Relaxed structures: amorphous SiO2/HfO2 with an oxide layer of 50% Sr and 50% Tb

Each slab has the added oxide between SiO2 below and HfO2 above. Learned potentials melted, quenched and relaxed it. DFT then relaxed only its middle, for up to 12 steps.

A slab (Hf24O106Si24Sr4Tb4), relaxed in r2SCAN:
162
Lattice="10.5 0 0 0 10.5 0 0 0 29" pbc="T T F"
O 6.88 1.986 5.21
O 9.453 3.037 5.2
O 0.9 5.006 5.304
O 8.8 5.603 5.425
O 7.811 8.13 5.446
O 8.746 0.333 5.583
O 3.539 5.602 5.602
O 6.226 5.941 5.704
Si 8.409 1.913 5.786
Si 9.922 4.499 5.82
O 1.839 7.519 5.814
O 4.389 0.881 5.863
O 4.967 3.49 5.909
Si 7.684 6.596 6.047
Si 5.539 1.998 6.133
Si 2.026 5.938 6.067
O 10.185 8.838 6.133
O 2.057 10.131 6.115
Si 4.941 5.082 6.22
Si 8.664 9.329 6.194
Si 1.22 8.806 6.557
Si 3.386 0.126 6.904
O 8.416 2.32 7.357
O 10.035 4.465 7.449
O 3.985 9.291 7.59
O 5.978 1.661 7.679
O 1.813 5.718 7.668
O 7.998 6.759 7.661
O 8.048 9.364 7.714
O 4.933 5.23 7.824
O 3.024 1.074 8.148
O 1.68 3.224 8.246
O 1.264 8.725 8.179
Si 0.859 4.606 8.363
O 5.887 7.891 8.373
Si 7.259 2.281 8.473
Si 7.469 8.053 8.513
Si 4.512 8.521 8.891
Si 2.824 2.387 9.033
O 6.799 3.747 9.033
O 4.235 3.155 9.134
Si 5.244 4.372 9.126
Si 0.7 9.196 9.646
O 10.051 10.374 9.556
O 7.853 1.487 9.713
O 3.772 7.391 9.783
O 0.471 4.781 9.929
O 7.843 8.35 10.038
O 4.844 9.703 9.967
O 0.044 7.842 10.249
O 5.242 5.279 10.429
Si 9.151 0.804 10.534
O 2.391 2.153 10.541
O 1.841 9.804 10.608
Tb 8.399 3.788 10.738
O 8.663 5.886 10.693
O 2.694 5.507 10.989
Si 4.1 6.337 11.014
O 9.763 2.085 11.216
Si 9.655 6.96 11.271
Si 1.25 5.024 11.367
Si 7.756 8.861 11.581
Si 5.05 9.964 11.563
O 8.394 10.373 11.662
O 5.546 0.926 11.853
Si 2.469 2.523 12.129
O 6.237 8.889 12.061
O 0.29 6.105 12.174
Si 2.117 10.016 12.231
O 1.231 3.69 12.286
O 8.823 7.888 12.347
O 7.274 3.528 12.386
O 3.691 9.577 12.402
O 4.584 6.621 12.483
O 3.757 3.195 12.721
O 1.992 1.092 12.784
O 1.059 9.175 13.04
Tb 7.049 1.391 13.374
Tb 5.362 4.56 13.504
Sr 9.727 4.393 13.935
Tb 0.524 7.732 14.597
O 8.723 2.307 14.742
O 5.921 2.689 14.699
O 6.744 10.078 14.695
O 7.416 5.083 14.806
O 4.011 5.398 15.067
O 0.964 5.565 15.059
Sr 4.667 7.932 15.07
O 9.444 8.976 15.384
Sr 10.48 0.655 15.515
O 2.28 8.369 15.536
Hf 7.444 3.474 15.852
Hf 7.677 9.404 16.248
Sr 4.29 1.83 16.347
Hf 2.522 5.528 16.343
O 6.859 7.659 16.8
O 3.844 9.997 17.105
O 2.531 3.671 17.167
O 8.831 0.286 17.31
O 6.215 2.92 17.323
O 3.757 6.964 17.279
O 8.862 3.172 17.414
O 6.316 0.028 17.498
O 1.136 6.91 17.471
Hf 2.332 8.778 17.576
O 0.937 10.287 17.562
Hf 7.401 1.585 18.227
Hf 7.365 7.113 18.634
O 8.857 5.687 18.729
O 8.983 8.431 18.722
O 3.76 1.598 18.82
Hf 10.022 10.233 18.96
Hf 4.822 10.292 18.965
Hf 2.757 3.233 19.142
Hf 9.862 3.428 19.142
Hf 10.473 6.833 19.057
Hf 4.324 6.738 19.22
O 6.092 5.737 19.305
O 3.503 8.674 19.297
O 0.984 2.19 19.374
O 3.353 5.107 19.443
O 8.998 1.59 19.521
O 6.123 8.516 19.534
O 0.744 4.956 19.566
O 0.847 8.664 19.581
O 6.178 1.329 19.692
O 4.841 3.391 21.226
O 10.09 3.386 21.218
O 4.841 6.891 21.225
O 10.089 6.889 21.218
O 4.842 10.393 21.226
O 10.091 10.391 21.222
O 2.121 3.392 21.413
O 7.37 3.393 21.419
O 2.12 6.89 21.418
O 7.37 6.894 21.425
O 2.122 10.389 21.416
O 7.372 10.395 21.42
Hf 1.006 1.64 21.699
Hf 6.256 1.643 21.709
Hf 1.008 5.139 21.7
Hf 6.258 5.143 21.71
Hf 1.008 8.64 21.701
Hf 6.259 8.644 21.708
Hf 3.592 3.39 22.809
Hf 8.846 3.39 22.806
Hf 3.595 6.889 22.81
Hf 8.848 6.891 22.809
Hf 3.594 10.39 22.808
Hf 8.845 10.393 22.808
O 2.449 1.643 23.225
O 4.892 1.64 23.185
O 7.7 1.644 23.233
O 10.144 1.641 23.178
O 2.449 5.14 23.23
O 4.892 5.142 23.184
O 7.702 5.141 23.236
O 10.144 5.138 23.175
O 2.45 8.641 23.231
O 4.892 8.64 23.181
O 7.702 8.647 23.235
O 10.144 8.636 23.177

A slab (Hf24O106Si24Sr4Tb4), relaxed in r2SCAN:
162
Lattice="10.5 0 0 0 10.5 0 0 0 30" pbc="T T F"
O 8.882 0.385 5.351
O 0.942 1.291 5.444
O 3.593 0.827 5.578
O 0.524 9.231 5.574
O 6.196 0.616 5.663
O 0.556 6.672 5.805
Si 10.387 0.167 5.931
O 7.774 2.646 6.144
O 2.601 3.229 6.086
Si 7.65 1.052 6.197
Si 2.325 1.642 6.187
O 9.667 4.363 6.302
O 2.803 8.039 6.31
Si 1.197 8.036 6.426
O 5.389 7.23 6.493
Si 4.857 0.524 6.562
O 7.023 5.058 6.567
Si 8.195 3.984 6.923
O 4.294 5.002 6.898
Si 0.125 5.529 6.872
Si 5.708 5.776 7.155
Si 4.173 8.086 7.171
Si 2.924 4.26 7.301
O 4.696 9.592 7.263
O 10.269 0.291 7.541
O 1.544 5.079 7.532
O 7.701 0.554 7.749
O 2.305 1.253 7.79
O 4.858 1.587 7.82
O 9.619 6.216 7.966
O 0.794 8.129 8.024
O 8.791 8.791 8.446
O 8.339 3.732 8.52
Si 8.999 10.402 8.451
Si 3.509 1.893 8.697
O 3.242 3.494 8.706
O 5.988 5.991 8.742
O 3.883 7.493 8.664
Si 9.894 7.629 8.702
Si 5.04 6.936 9.732
O 9.18 0.493 9.927
Si 8.229 3.891 10.111
O 3.517 1.439 10.229
O 10.08 7.403 10.288
O 8.363 5.454 10.412
O 5.984 8.101 10.421
O 9.53 3.056 10.737
O 4.289 6.108 10.857
O 0.97 1.282 10.955
Si 9.891 1.484 10.967
O 6.987 3.351 10.986
Sr 4.53 3.816 11.277
Si 9.191 6.499 11.332
Si 2.478 0.779 11.385
O 2.672 9.764 11.634
Si 6.688 8.306 11.907
O 8.068 7.447 12.005
O 7.208 9.875 12.13
O 10.062 5.645 12.344
O 9.174 1.204 12.422
O 2.853 1.816 12.616
Sr 3.229 7.658 12.588
Tb 7.87 3.311 13.147
O 5.664 7.929 13.062
Si 8.129 0.166 13.194
O 3.276 4.519 13.305
O 5.862 3.907 13.737
Tb 0.862 4.836 13.868
O 7.304 1.291 14.052
O 8.972 9.682 14.14
Si 2.634 1.815 14.233
O 1.717 6.689 14.232
Si 4.375 4.091 14.386
O 2.575 0.258 14.666
O 1.421 2.732 14.738
O 9.09 4.207 14.696
O 4.038 2.477 14.848
O 8.645 7.287 15.178
O 3.491 8.174 15.213
Sr 5.9 7.386 15.367
Si 9.329 8.716 15.4
Si 3.354 9.725 15.646
O 4.376 4.971 15.731
O 0.435 8.633 15.721
Tb 5.968 1.557 15.862
O 4.822 10.281 15.985
O 0.592 5.391 16.138
Hf 1.8 7.075 16.172
Hf 8.9 5.511 16.275
O 6.98 5.665 16.716
O 8.909 9.477 16.784
O 0.153 1.062 16.897
Tb 0.661 3.086 16.932
O 2.506 9.583 17.025
Hf 0.532 9.84 17.548
O 5.566 2.893 17.587
O 6.813 0.681 17.677
O 2.758 2.939 17.738
O 9.244 4.048 17.729
Hf 4.221 4.457 17.74
O 2.975 6.126 17.692
O 6.294 8.308 17.742
O 8.933 6.873 17.933
O 1.021 7.64 18.2
Hf 7.752 9.578 18.512
Hf 6.94 6.545 18.579
Sr 4.289 9.546 18.646
O 5.527 5.256 18.929
Hf 6.281 1.898 19.221
O 1.704 0.346 19.314
O 9.816 9.486 19.268
O 0.592 2.845 19.431
Hf 2.511 2.362 19.643
Hf 2.253 6.525 19.599
O 4.338 1.198 19.711
Hf 9.52 4.032 19.721
Hf 9.759 7.316 19.718
O 3.333 4.308 19.873
O 0.378 5.586 19.852
O 7.581 8.144 19.934
O 3.812 7.712 20.002
O 7.14 0.218 20.124
O 7.883 2.792 20.069
O 8.201 5.753 20.147
O 1.086 8.003 20.643
Hf 0.753 9.921 20.774
O 5.614 2.605 21.257
O 5.612 6.028 21.378
O 5.386 9.52 21.49
O 9.436 0.497 21.647
O 9.148 7.839 21.749
O 3.086 2.495 21.78
O 9.119 4.137 21.79
Hf 4.495 4.363 21.761
O 3.091 6.031 21.843
O 2.786 9.961 21.779
Hf 4.604 0.811 21.881
Hf 4.628 7.7 21.856
Hf 7.54 2.56 22.135
Hf 7.539 6.063 22.134
Hf 7.54 9.561 22.138
O 6.649 0.81 22.76
O 0.625 2.551 22.791
O 6.651 4.311 22.753
O 0.624 6.056 22.794
O 6.649 7.811 22.761
O 0.624 9.555 22.803
Hf 10.061 0.809 23.507
Hf 10.063 4.309 23.494
Hf 10.062 7.809 23.503
O 3.702 0.807 23.68
Hf 2.375 2.556 23.727
O 3.704 4.311 23.679
Hf 2.376 6.057 23.73
O 3.706 7.809 23.691
Hf 2.377 9.555 23.733
O 8.845 6.053 23.85
O 8.847 2.558 23.854
O 8.845 9.555 23.86
O 1.336 0.809 24.576
O 1.337 4.304 24.567
O 1.335 7.803 24.575

A slab (Hf24O106Si24Sr4Tb4), relaxed in r2SCAN:
162
Lattice="10.5 0 0 0 10.5 0 0 0 29" pbc="T T F"
O 8.595 2.858 5.127
O 0.786 3.398 5.303
O 10.207 0.818 5.391
O 5.875 2.416 5.448
O 2.65 5.409 5.465
O 3.262 2.797 5.602
Si 10.053 2.413 5.729
O 3.583 8.041 5.675
O 1.741 9.798 5.667
O 4.184 0.282 5.887
Si 7.246 3.088 6.028
Si 2.167 3.931 6.006
Si 4.482 1.883 6.132
O 9.866 8.601 6.085
O 5.073 6.066 6.239
Si 0.245 10.005 6.201
O 7.181 4.684 6.311
Si 3.532 6.531 6.279
O 7.477 7.368 6.277
Si 3.209 9.513 6.263
Si 6.567 6.095 6.814
Si 8.673 8.107 7.109
O 10.048 2.59 7.339
O 7.49 2.323 7.437
O 2.063 4.099 7.641
O 4.572 2.184 7.722
O 2.935 6.519 7.8
O 0.291 10.341 7.792
O 3.147 9.309 7.865
O 8.343 9.506 7.904
Si 8.811 2.454 8.359
O 6.499 6.269 8.435
O 8.938 7.068 8.379
Si 2.335 5.307 8.712
Si 9.527 10.202 8.801
Si 3.934 2.631 9.125
O 8.916 3.775 9.209
O 8.988 1.155 9.279
O 2.844 1.347 9.322
Si 3.123 10.164 9.293
O 3.412 4.154 9.479
Si 7.695 6.771 9.498
O 1.488 5.773 9.978
O 5.137 2.412 10.143
O 1.83 9.63 10.124
O 4.486 9.937 10.127
O 9.805 9.604 10.249
O 7.294 8.051 10.308
O 8.092 5.613 10.622
Si 8.618 4.082 10.764
Si 0.633 9.085 11.043
O 7.464 3.021 11.227
O 0.152 7.564 11.203
Si 6.002 2.448 11.48
Si 1.398 6.515 11.457
Sr 1.58 1.786 11.598
O 9.887 3.743 11.679
Si 4.689 10.331 11.727
O 6.049 0.85 11.902
O 2.561 7.538 11.893
Sr 7.847 9.328 12.041
O 3.413 0.54 12.282
O 0.533 9.995 12.413
O 5.266 3.489 12.479
O 5.287 8.988 12.46
O 5.22 6.263 12.747
O 1.093 5.707 12.82
Si 5.026 4.784 13.384
Si 5.427 7.732 13.51
O 1.681 2.834 13.705
Tb 10.344 4.087 13.8
O 3.554 4.603 14.077
Tb 2.057 7.469 14.095
O 6.953 7.909 14.068
Si 0.338 9.807 14.079
O 8.327 2.933 14.35
O 10.264 8.296 14.255
O 9.743 0.372 14.527
O 4.258 7.803 14.645
Si 2.871 3.183 14.74
O 5.944 4.798 14.714
O 1.81 9.742 14.744
O 9.128 5.654 14.888
O 3.86 1.973 15.056
Hf 7.68 4.432 15.493
Tb 8.559 7.681 15.587
Hf 8.834 1.549 15.906
O 10.306 2.961 15.856
Tb 3.373 0.144 16.128
O 1.86 6.599 16.109
O 2.34 3.817 16.161
Sr 4.161 5.873 16.254
O 7.669 10.265 16.587
O 7.401 2.857 16.753
O 7.303 6.131 16.754
O 2.077 1.216 17.352
Hf 1.048 2.868 17.436
O 5.18 1.042 17.727
O 10.145 7.804 17.724
O 9.855 1.429 17.767
Hf 1.137 6.473 17.878
O 0.066 4.786 17.981
O 5.161 4.606 18.064
O 5.855 8.024 18.172
O 3.284 9.229 18.167
Hf 6.564 10.075 18.243
Hf 6.18 2.727 18.372
Hf 6.676 6.074 18.63
O 2.963 6.401 18.841
O 2.395 3.468 19.045
O 7.608 4.221 19.055
O 7.362 1.358 19.2
O 8.21 9.569 19.311
Sr 3.237 0.989 19.494
Hf 4.247 8.173 19.455
Hf 9.295 0.972 19.599
Hf 9.573 8.19 19.626
Hf 3.82 4.611 19.664
Hf 9.426 4.73 19.667
O 8.257 6.603 19.652
O 10.196 2.858 20.068
O 5.064 2.974 20.092
O 5.239 6.321 20.128
O 0.244 6.421 20.083
O 5.252 9.816 20.078
O 0.123 9.933 20.12
O 4.045 1.148 21.768
O 9.295 1.153 21.762
O 4.041 4.651 21.766
O 9.29 4.653 21.763
O 9.293 8.145 21.765
O 4.043 8.151 21.769
O 1.32 1.146 21.964
O 6.572 1.148 21.955
O 1.318 4.648 21.968
O 6.568 4.648 21.956
O 1.32 8.142 21.967
O 6.57 8.148 21.957
Hf 0.206 2.897 22.25
Hf 5.454 2.897 22.247
Hf 5.454 6.398 22.245
Hf 0.207 9.895 22.249
Hf 5.454 9.898 22.25
Hf 0.204 6.395 22.256
Hf 8.041 1.148 23.345
Hf 8.038 4.647 23.347
Hf 8.039 8.146 23.348
Hf 2.791 1.145 23.353
Hf 2.792 4.645 23.354
Hf 2.792 8.144 23.356
O 4.085 2.897 23.719
O 9.333 2.9 23.718
O 4.088 6.398 23.722
O 9.333 6.396 23.727
O 4.085 9.9 23.725
O 9.333 9.9 23.716
O 1.643 2.896 23.78
O 6.891 2.897 23.773
O 1.645 6.395 23.786
O 6.892 6.398 23.771
O 1.643 9.894 23.779
O 6.893 9.898 23.773

A slab (Hf24O106Si24Sr4Tb4), relaxed in r2SCAN:
162
Lattice="10.5 0 0 0 10.5 0 0 0 29" pbc="T T F"
O 2.804 2.815 5.336
O 8.186 3.61 5.318
O 4.209 0.537 5.547
O 5.684 2.677 5.484
O 9.304 6.249 5.574
O 7.726 0.898 5.702
O 0.268 4.088 5.657
O 0.856 7.983 5.759
Si 4.201 2.12 5.909
Si 7.235 2.443 5.992
Si 9.264 4.665 5.991
O 8.827 8.846 6
O 6.186 9.282 5.98
O 3.549 8.567 6.067
Si 1.425 3.113 6.228
Si 9.853 7.605 6.31
Si 4.667 9.713 6.368
Si 7.643 9.903 6.393
O 0.707 1.694 6.622
Si 2.077 8.446 6.742
O 1.689 9.894 7.347
O 4.124 2.274 7.515
O 8.797 4.752 7.545
O 7.365 2.613 7.614
O 1.978 3.761 7.613
Si 0.971 0.713 7.905
O 10.065 7.369 7.937
O 2.145 7.383 7.975
O 4.688 10.034 7.957
O 7.71 10.076 8.004
Si 2.926 2.761 8.482
Si 7.881 3.848 8.532
O 6.114 7.727 8.549
Si 6.171 9.375 8.639
O 10.11 0.345 8.667
O 6.645 4.964 8.655
O 1.993 1.491 8.912
Si 0.854 7.152 8.94
O 10.219 2.748 9.115
O 0.576 5.591 9.435
Si 6.394 6.362 9.506
Si 9.482 1.415 9.749
O 3.577 3.426 9.804
O 7.862 1.665 10.001
Si 10.308 4.223 9.958
O 8.639 4.254 9.985
O 0.888 8.212 10.144
O 4.996 5.823 10.25
O 6.133 9.775 10.187
O 7.455 6.859 10.598
Si 4.619 4.324 10.741
O 5.983 3.399 10.946
O 9.966 0.954 11.257
Si 6.976 2.184 11.324
O 0.484 3.801 11.325
Si 1.155 7.968 11.738
Si 5.633 9.972 11.721
Sr 1.898 1.806 11.836
O 2.729 7.496 11.935
O 3.999 9.957 11.861
O 6.067 1.021 11.993
O 3.79 4.508 12.091
Tb 8.309 8.015 12.216
O 10.408 7.198 12.312
O 8.15 2.492 12.429
O 1.513 9.451 12.496
O 6.248 8.844 12.661
Si 3.083 8.913 12.722
Si 9.274 1.297 12.765
Sr 9.745 4.629 13.195
O 8.575 10.469 13.35
O 7.964 6.513 13.623
O 10.425 1.93 13.662
O 2.333 3.134 13.736
Si 3.488 4.253 13.708
Sr 5.424 6.612 13.946
O 3.63 8.546 14.181
O 4.943 3.99 14.319
O 2.907 5.624 14.382
O 3.119 0.66 14.734
O 0.045 5.75 15.211
O 9.134 8.565 15.336
Tb 1.401 1.965 15.423
O 8.32 4.435 15.454
Hf 8.66 6.535 15.536
Hf 8.134 10.307 15.462
O 7.947 1.855 15.702
Sr 5.092 2.072 15.697
Hf 2.949 9.572 15.849
Hf 1.82 5.614 16.095
O 6.672 6.536 16.078
O 6.33 10.039 16.098
O 1.124 10.289 16.198
Si 8.578 3.181 16.399
O 2.639 3.456 16.49
O 1.741 7.671 16.55
O 10.199 3.037 16.753
O 3.541 5.738 17.192
O 9.172 10.408 17.234
O 3.854 0.219 17.278
Hf 0.087 8.839 17.311
O 9.384 7.14 17.442
O 4.663 7.962 17.357
Hf 5.489 5.993 17.532
O 5.339 3.844 17.609
O 8.073 3.444 17.956
Hf 5.508 9.645 18.024
O 1.351 5.064 18.219
Hf 3.146 3.922 18.465
O 6.663 1.155 18.699
O 1.513 9.157 18.677
Hf 10.357 3.666 18.751
Tb 2.904 7.386 18.832
O 7.149 8.867 18.812
O 1.601 2.56 18.903
O 6.821 5.785 18.982
Hf 8.425 0.19 19.09
Tb 2.544 0.532 19.082
Hf 6.358 3.159 19.134
Hf 8.326 7.078 19.139
O 9.536 1.86 19.547
O 4.385 2.323 19.471
O 4.159 5.485 19.519
O 9.541 8.954 19.489
O 9.543 5.429 19.581
O 4.203 9.209 19.555
O 8.23 0.249 21.182
O 2.979 0.255 21.182
O 2.975 3.744 21.178
O 8.226 3.752 21.182
O 2.981 7.25 21.177
O 8.229 7.248 21.183
O 0.256 0.248 21.38
O 5.508 0.249 21.373
O 0.254 3.75 21.378
O 5.504 3.747 21.375
O 0.256 7.248 21.372
O 5.506 7.25 21.379
Hf 4.389 1.998 21.666
Hf 9.642 1.998 21.666
Hf 4.393 5.498 21.661
Hf 9.64 5.499 21.666
Hf 4.394 9 21.663
Hf 9.642 8.998 21.666
Hf 1.728 0.248 22.767
Hf 6.977 0.248 22.766
Hf 1.727 3.747 22.765
Hf 6.975 3.748 22.766
Hf 1.728 7.247 22.761
Hf 6.979 7.248 22.769
O 3.021 2 23.141
O 8.269 2.001 23.137
O 3.022 5.497 23.132
O 8.271 5.5 23.141
O 3.022 9 23.133
O 8.272 8.998 23.139
O 0.579 1.999 23.193
O 5.828 1.998 23.192
O 0.581 5.501 23.191
O 5.83 5.498 23.19
O 0.581 8.996 23.192
O 5.831 9.002 23.194

A slab (Hf24O106Si24Sr4Tb4), relaxed in r2SCAN:
162
Lattice="10.5 0 0 0 10.5 0 0 0 29" pbc="T T F"
O 7.322 1.73 5.199
O 6.641 9.567 5.278
O 9.236 10.458 5.307
O 0.609 8.67 5.423
O 7.77 4.581 5.516
O 7.495 7.1 5.464
O 1.306 0.767 5.667
O 10.034 6.24 5.73
Si 7.697 0.242 5.751
O 2.22 6.694 5.924
O 4.83 7.526 5.866
Si 6.352 8.117 6.01
Si 0.179 10.134 5.962
O 3.028 2.708 6.137
Si 7.357 3.101 6.105
Si 8.454 5.959 6.107
O 4.219 4.967 6.226
Si 0.727 7.261 6.224
Si 3.73 6.478 6.491
O 5.844 3.1 6.722
Si 1.938 1.7 6.839
Si 4.263 3.494 6.893
O 8.655 2.882 7.034
O 7.672 0.173 7.385
O 0.671 2.4 7.64
O 6.643 8.289 7.593
O 0.143 10.117 7.592
O 8.443 6.073 7.74
O 0.541 7.594 7.825
O 2.887 0.908 7.926
O 3.634 6.554 8.088
Si 9.725 2.888 8.221
Si 7.491 9.409 8.394
O 3.903 3.24 8.486
Si 0.024 8.908 8.673
O 10.012 4.357 8.856
O 8.932 8.899 9.019
Si 3.54 1.79 9.153
Si 8.864 5.559 9.209
O 9.084 1.984 9.411
O 5.005 1.161 9.602
Si 3.43 5.974 9.59
O 6.667 9.778 9.711
O 2.433 4.764 9.821
O 7.5 5.019 9.925
O 1.083 9.138 9.904
O 3.884 9.339 9.918
O 4.947 5.692 10.037
O 9.706 6.476 10.228
Si 5.22 10.184 10.276
O 2.739 1.803 10.524
O 2.691 7.137 10.524
Si 2.536 8.719 10.601
Si 6.374 5.908 10.783
Tb 0.704 4.979 10.976
O 6.812 7.383 11.037
Si 9.175 1.948 11.065
O 10.417 2.967 11.438
O 9.757 0.483 11.494
Sr 8.646 8.641 11.664
Sr 5.532 2.563 11.764
O 7.875 2.312 11.916
O 5.439 10.35 11.855
Tb 1.295 1.191 12.032
O 2.425 9.311 12.108
O 6.129 5.045 12.164
O 1.546 5.399 12.955
O 3.973 4.163 13.172
O 1.83 2.771 13.481
Si 5.745 10.256 13.492
Si 5.352 4.976 13.604
Si 2.416 4.278 13.699
O 9.207 7.785 13.849
O 7.067 9.335 13.796
Si 2.679 9.498 13.787
O 6.054 1.27 13.863
O 1.829 0.34 13.997
O 4.327 9.664 14.059
Tb 7.941 2.382 14.441
O 6.39 3.984 14.387
O 5.059 6.174 14.58
O 2.254 8.274 14.672
Si 8.138 8.492 14.829
Sr 0.588 6.597 15.088
O 2.168 4.33 15.297
O 10.084 1.857 15.35
Hf 1.511 2.297 15.518
O 7.283 7.523 15.764
O 8.885 4.82 15.915
O 8.921 9.443 15.9
Tb 6.716 5.51 16.044
O 2.969 1.144 16.251
O 7.632 1.867 16.439
Sr 3.912 8.46 16.512
O 2.372 6.438 17.275
Hf 9.3 1.604 17.372
O 0.323 3.225 17.407
O 5.381 3.568 17.473
O 5.179 6.579 17.491
O 0.245 10.438 17.544
O 5.208 10.448 17.526
O 2.847 3.371 17.633
O 10.182 6.922 17.612
Hf 4.188 1.719 17.668
Hf 9.408 4.864 17.795
Hf 9.313 8.903 17.787
Hf 3.745 5.127 17.935
O 7.54 5.428 18.374
O 8.324 0.166 18.492
O 8.488 3.131 18.597
O 7.559 8.343 18.603
O 2.42 8.662 18.763
Hf 1.343 6.925 18.98
Hf 6.45 10.198 19.031
O 2.773 1.383 19.113
Hf 6.604 3.502 19.075
Hf 6.278 6.928 19.123
Hf 1.461 3.242 19.152
Hf 1.419 10.338 19.164
O 5.638 1.681 19.461
O 0.085 5.024 19.521
O 2.571 5.182 19.499
O 0.19 1.65 19.611
O 5.276 5.08 19.622
O 5.263 8.612 19.641
O 10.493 8.662 19.587
O 1.252 3.363 21.243
O 6.5 3.368 21.236
O 1.254 6.869 21.242
O 6.502 6.864 21.234
O 1.253 10.365 21.246
O 6.502 10.365 21.236
O 3.971 3.366 21.428
O 9.226 3.367 21.436
O 3.975 6.866 21.436
O 9.224 6.869 21.43
O 3.974 10.368 21.429
O 9.227 10.366 21.436
Hf 5.091 1.618 21.715
Hf 10.343 1.617 21.728
Hf 5.088 5.115 21.718
Hf 10.339 5.119 21.721
Hf 5.091 8.618 21.715
Hf 10.343 8.616 21.727
Hf 2.505 3.364 22.826
Hf 7.752 3.366 22.822
Hf 2.505 6.866 22.826
Hf 7.752 6.865 22.821
Hf 2.509 10.365 22.827
Hf 7.755 10.364 22.822
O 1.21 1.617 23.203
O 3.654 1.616 23.245
O 6.459 1.619 23.189
O 8.899 1.616 23.249
O 1.207 5.12 23.194
O 3.649 5.112 23.246
O 6.455 5.116 23.193
O 8.897 5.118 23.245
O 1.213 8.615 23.201
O 3.655 8.619 23.245
O 6.459 8.617 23.19
O 8.901 8.614 23.249

A slab (Hf24O106Si24Sr4Tb4), relaxed in r2SCAN:
162
Lattice="10.5 0 0 0 10.5 0 0 0 29" pbc="T T F"
O 2.17 0.05 5.237
O 9.89 1.242 5.197
O 4.675 0.869 5.263
O 7.197 1.579 5.439
O 4.207 8.718 5.599
O 5.341 3.475 5.718
Si 0.76 0.581 5.89
Si 3.661 10.243 5.867
Si 5.706 1.906 5.982
O 4.379 6.017 5.976
O 2.787 3.875 6.079
Si 8.631 1.666 6.19
Si 4.265 4.461 6.431
Si 4.683 7.5 6.589
O 0.191 9.733 6.596
O 0.354 4.46 6.747
O 1.183 1.843 6.815
O 8.65 3.185 6.779
O 6.298 7.531 6.851
Si 1.56 3.396 7.026
O 8.454 5.859 7.154
O 8.646 0.603 7.432
Si 9.352 4.511 7.383
O 3.704 10.429 7.492
O 5.608 1.663 7.599
Si 7.62 7.162 7.738
O 8.622 8.437 7.735
Si 9.533 9.768 7.739
O 3.813 7.754 7.945
O 4.452 4.374 8.056
Si 4.726 0.668 8.522
O 2.054 3.38 8.572
O 9.582 4.357 8.979
Si 3.582 3.428 9.085
O 10.285 10.051 9.101
O 7.27 6.842 9.297
O 4.177 1.957 9.422
Si 3.091 7.664 9.416
O 2.086 6.322 9.496
O 5.548 10.198 9.51
O 2.355 8.948 10.086
O 9.633 1.926 10.193
Si 9.216 3.479 10.29
Si 9.629 0.315 10.37
O 8.094 10.34 10.438
O 3.603 4.201 10.518
O 4.107 6.937 10.535
O 2.182 1.076 10.628
O 7.624 3.567 10.739
Si 3.022 5.706 10.712
Si 6.548 10.043 10.848
Si 7.392 7.136 10.894
Si 1.745 10.163 11.099
O 6.522 8.453 11.259
O 8.939 7.403 11.361
O 10.07 4.218 11.456
O 0.118 10.199 11.501
O 6.877 5.852 11.771
Sr 4.01 1.765 12.02
O 6.108 0.457 12.054
Si 7.034 4.262 12.102
O 2.317 5.638 12.165
O 2.443 9.995 12.593
O 0.769 7.749 12.682
O 5.705 3.693 12.825
Si 9.646 7.486 12.834
Si 9.738 4.372 13.023
Si 1.988 6.827 13.217
O 8.168 3.933 13.264
O 3.412 7.694 13.377
O 9.69 5.939 13.46
Si 3.212 9.271 13.788
O 0.141 3.445 13.937
O 8.846 8.334 13.922
O 4.498 10.153 14.136
O 3.487 2.684 14.305
Sr 6.921 10.046 14.397
O 1.808 6.239 14.679
Hf 5.289 3.617 14.861
Tb 1.951 4.025 15.251
O 2.502 9.179 15.267
O 4.032 4.992 15.511
Tb 3.418 0.919 15.703
Sr 8.512 6.561 15.747
O 5.442 1.877 15.826
Tb 3.646 7.052 15.834
Tb 9.617 2.703 15.903
O 1.215 1.923 16.04
O 6.655 4.775 15.95
O 6.417 8.29 16.059
O 0.029 4.803 16.249
O 7.875 1.544 16.498
Sr 1.142 8.829 17.41
O 2.266 6.61 17.521
O 2.704 0.344 17.694
O 10.325 0.256 17.818
Hf 6.363 1.836 17.797
O 4.863 3.397 17.815
O 2.195 3.613 17.777
O 4.794 6.936 17.782
O 10.066 6.953 17.772
Hf 5.989 5.122 17.867
O 5.402 10.44 17.875
O 10.137 3.182 18.017
Hf 6.211 8.506 17.995
Hf 0.792 5.224 18.079
Hf 1.215 1.741 18.175
O 7.329 6.591 18.374
O 7.325 3.77 18.478
O 7.983 8.974 18.795
O 7.825 1.421 19.283
O 2.654 8.746 19.341
Hf 3.584 3.514 19.428
Hf 3.47 6.939 19.419
Hf 9.001 7.158 19.39
Hf 3.855 10.498 19.384
Hf 9.208 10.457 19.408
Hf 8.885 3.189 19.516
O 2.548 1.765 19.717
O 2.328 5.25 19.716
O 5.085 1.733 19.835
O 4.984 5.205 19.802
O 9.917 5.206 19.753
O 5.129 8.67 19.854
O 10.258 8.706 19.92
O 10.355 1.683 19.963
O 9.13 3.449 21.534
O 3.879 3.455 21.538
O 3.872 6.964 21.542
O 9.124 6.959 21.535
O 3.87 10.462 21.539
O 9.121 10.46 21.532
O 1.158 3.457 21.726
O 6.407 3.457 21.726
O 1.15 6.959 21.733
O 6.399 6.96 21.736
O 1.148 10.46 21.733
O 6.398 10.458 21.734
Hf 0.036 1.709 22.018
Hf 5.286 1.709 22.021
Hf 0.041 5.205 22.017
Hf 5.29 5.206 22.022
Hf 0.035 8.71 22.019
Hf 5.284 8.71 22.027
Hf 2.623 3.457 23.12
Hf 7.875 3.454 23.117
Hf 2.621 6.959 23.124
Hf 7.874 6.957 23.119
Hf 2.619 10.46 23.123
Hf 7.871 10.457 23.119
O 1.472 1.712 23.548
O 3.914 1.709 23.495
O 6.724 1.71 23.547
O 9.164 1.704 23.492
O 1.478 5.206 23.546
O 3.918 5.208 23.491
O 6.73 5.205 23.547
O 9.169 5.203 23.485
O 1.472 8.709 23.546
O 3.913 8.714 23.499
O 6.725 8.708 23.549
O 9.165 8.709 23.489
